Relaxed structures: FrCdCl3

Shear strain was applied to FrCdCl3 between [110] and [001]. The strain is the decrease of the right angle between them, in hundredths of a radian. Indices refer to the conventional cell of the ordered crystal (Pm-3m). Only the atoms relaxed in the strained cells.

FrCdCl3 (Pm-3m), relaxed in SG4 (VASP):
{"group": "Pm-3m", "cell": {"a": 5.244}, "sites": [["Cd", "1b", 0.5, 0.5, 0.5], ["Cl", "3c", 0, 0.5, 0.5], ["Fr", "1a", 0, 0, 0]]}

FrCdCl3 (Pm-3m), relaxed in PBEsol+D3(BJ)+SOC (our DFT code):
{"group": "Pm-3m", "cell": {"a": 5.163}, "sites": [["Cd", "1b", 0.5, 0.5, 0.5], ["Cl", "3c", 0, 0.5, 0.5], ["Fr", "1a", 0, 0, 0]]}

FrCdCl3 (Pm-3m), relaxed in r2SCAN+SOC (our DFT code):
{"group": "Pm-3m", "cell": {"a": 5.284}, "sites": [["Cd", "1b", 0.5, 0.5, 0.5], ["Cl", "3c", 0, 0.5, 0.5], ["Fr", "1a", 0, 0, 0]]}

FrCdCl3 (Pm-3m), +0.75% shear strain between [110] and [001], relaxed in r2SCAN (our DFT code):
{"group": "C2/m", "cell": {"a": 7.474, "b": 7.474, "c": 5.285, "beta": 90.43}, "sites": [["Cd", "2d", 0, 0.5, 0.5], ["Cl", "2b", 0, 0.5, 0], ["Cl", "4f", 0.25, 0.25, 0.5], ["Fr", "2a", 0, 0, 0]]}

FrCdCl3 (Pm-3m), +0.75% shear strain between [110] and [001], relaxed in PBEsol (VASP):
{"group": "C2/m", "cell": {"a": 7.394, "b": 7.394, "c": 5.228, "beta": 90.43}, "sites": [["Cd", "2d", 0, 0.5, 0.5], ["Cl", "2b", 0, 0.5, 0], ["Cl", "4f", 0.25, 0.25, 0.5], ["Fr", "2a", 0, 0, 0]]}

FrCdCl3 (Pm-3m), +0.75% shear strain between [110] and [001], relaxed in SG4 (VASP):
{"group": "C2/m", "cell": {"a": 7.416, "b": 7.416, "c": 5.244, "beta": 90.43}, "sites": [["Cd", "2d", 0, 0.5, 0.5], ["Cl", "2b", 0, 0.5, 0], ["Cl", "4f", 0.25, 0.25, 0.5], ["Fr", "2a", 0, 0, 0]]}

FrCdCl3 (Pm-3m), +0.75% shear strain between [110] and [001], relaxed in PBEsol+D3(BJ)+SOC (our DFT code):
{"group": "C2/m", "cell": {"a": 7.303, "b": 7.303, "c": 5.164, "beta": 90.43}, "sites": [["Cd", "2d", 0, 0.5, 0.5], ["Cl", "2b", 0, 0.5, 0], ["Cl", "4f", 0.25, 0.25, 0.5], ["Fr", "2a", 0, 0, 0]]}

FrCdCl3 (Pm-3m), +0.75% shear strain between [110] and [001], relaxed in r2SCAN+SOC (our DFT code):
{"group": "C2/m", "cell": {"a": 7.472, "b": 7.472, "c": 5.284, "beta": 90.43}, "sites": [["Cd", "2d", 0, 0.5, 0.5], ["Cl", "2b", 0, 0.5, 0], ["Cl", "4f", 0.25, 0.25, 0.5], ["Fr", "2a", 0, 0, 0]]}

FrCdCl3 (Pm-3m), +1.5% shear strain between [110] and [001], relaxed in r2SCAN (our DFT code):
{"group": "C2/m", "cell": {"a": 7.474, "b": 7.474, "c": 5.285, "beta": 90.86}, "sites": [["Cd", "2d", 0, 0.5, 0.5], ["Cl", "2b", 0, 0.5, 0], ["Cl", "4f", 0.25, 0.25, 0.5], ["Fr", "2a", 0, 0, 0]]}

FrCdCl3 (Pm-3m), +1.5% shear strain between [110] and [001], relaxed in PBEsol (VASP):
{"group": "C2/m", "cell": {"a": 7.394, "b": 7.394, "c": 5.229, "beta": 90.86}, "sites": [["Cd", "2d", 0, 0.5, 0.5], ["Cl", "2b", 0, 0.5, 0], ["Cl", "4f", 0.25, 0.25, 0.5], ["Fr", "2a", 0, 0, 0]]}

FrCdCl3 (Pm-3m), +1.5% shear strain between [110] and [001], relaxed in SG4 (VASP):
{"group": "C2/m", "cell": {"a": 7.416, "b": 7.416, "c": 5.244, "beta": 90.86}, "sites": [["Cd", "2d", 0, 0.5, 0.5], ["Cl", "2b", 0, 0.5, 0], ["Cl", "4f", 0.25, 0.25, 0.5], ["Fr", "2a", 0, 0, 0]]}

FrCdCl3 (Pm-3m), +1.5% shear strain between [110] and [001], relaxed in PBEsol+D3(BJ)+SOC (our DFT code):
{"group": "C2/m", "cell": {"a": 7.303, "b": 7.303, "c": 5.164, "beta": 90.86}, "sites": [["Cd", "2d", 0, 0.5, 0.5], ["Cl", "2b", 0, 0.5, 0], ["Cl", "4f", 0.25, 0.25, 0.5], ["Fr", "2a", 0, 0, 0]]}

FrCdCl3 (Pm-3m), +1.5% shear strain between [110] and [001], relaxed in r2SCAN+SOC (our DFT code):
{"group": "C2/m", "cell": {"a": 7.472, "b": 7.472, "c": 5.284, "beta": 90.86}, "sites": [["Cd", "2d", 0, 0.5, 0.5], ["Cl", "2b", 0, 0.5, 0], ["Cl", "4f", 0.25, 0.25, 0.5], ["Fr", "2a", 0, 0, 0]]}

FrCdCl3 (Pm-3m), +2.25% shear strain between [110] and [001], relaxed in r2SCAN (our DFT code):
{"group": "C2/m", "cell": {"a": 7.474, "b": 7.474, "c": 5.285, "beta": 91.29}, "sites": [["Cd", "2d", 0, 0.5, 0.5], ["Cl", "2b", 0, 0.5, 0], ["Cl", "4f", 0.25, 0.25, 0.5], ["Fr", "2a", 0, 0, 0]]}

FrCdCl3 (Pm-3m), +2.25% shear strain between [110] and [001], relaxed in PBEsol (VASP):
{"group": "C2/m", "cell": {"a": 7.395, "b": 7.394, "c": 5.229, "beta": 91.29}, "sites": [["Cd", "2d", 0, 0.5, 0.5], ["Cl", "2b", 0, 0.5, 0], ["Cl", "4f", 0.25, 0.25, 0.5], ["Fr", "2a", 0, 0, 0]]}

FrCdCl3 (Pm-3m), +2.25% shear strain between [110] and [001], relaxed in SG4 (VASP):
{"group": "C2/m", "cell": {"a": 7.417, "b": 7.416, "c": 5.244, "beta": 91.29}, "sites": [["Cd", "2d", 0, 0.5, 0.5], ["Cl", "2b", 0, 0.5, 0], ["Cl", "4f", 0.25, 0.25, 0.5], ["Fr", "2a", 0, 0, 0]]}

FrCdCl3 (Pm-3m), +2.25% shear strain between [110] and [001], relaxed in PBEsol+D3(BJ)+SOC (our DFT code):
{"group": "C2/m", "cell": {"a": 7.303, "b": 7.303, "c": 5.164, "beta": 91.29}, "sites": [["Cd", "2d", 0, 0.5, 0.5], ["Cl", "2b", 0, 0.5, 0], ["Cl", "4f", 0.25, 0.25, 0.5], ["Fr", "2a", 0, 0, 0]]}

FrCdCl3 (Pm-3m), +2.25% shear strain between [110] and [001], relaxed in r2SCAN+SOC (our DFT code):
{"group": "C2/m", "cell": {"a": 7.472, "b": 7.472, "c": 5.284, "beta": 91.29}, "sites": [["Cd", "2d", 0, 0.5, 0.5], ["Cl", "2b", 0, 0.5, 0], ["Cl", "4f", 0.25, 0.25, 0.5], ["Fr", "2a", 0, 0, 0]]}
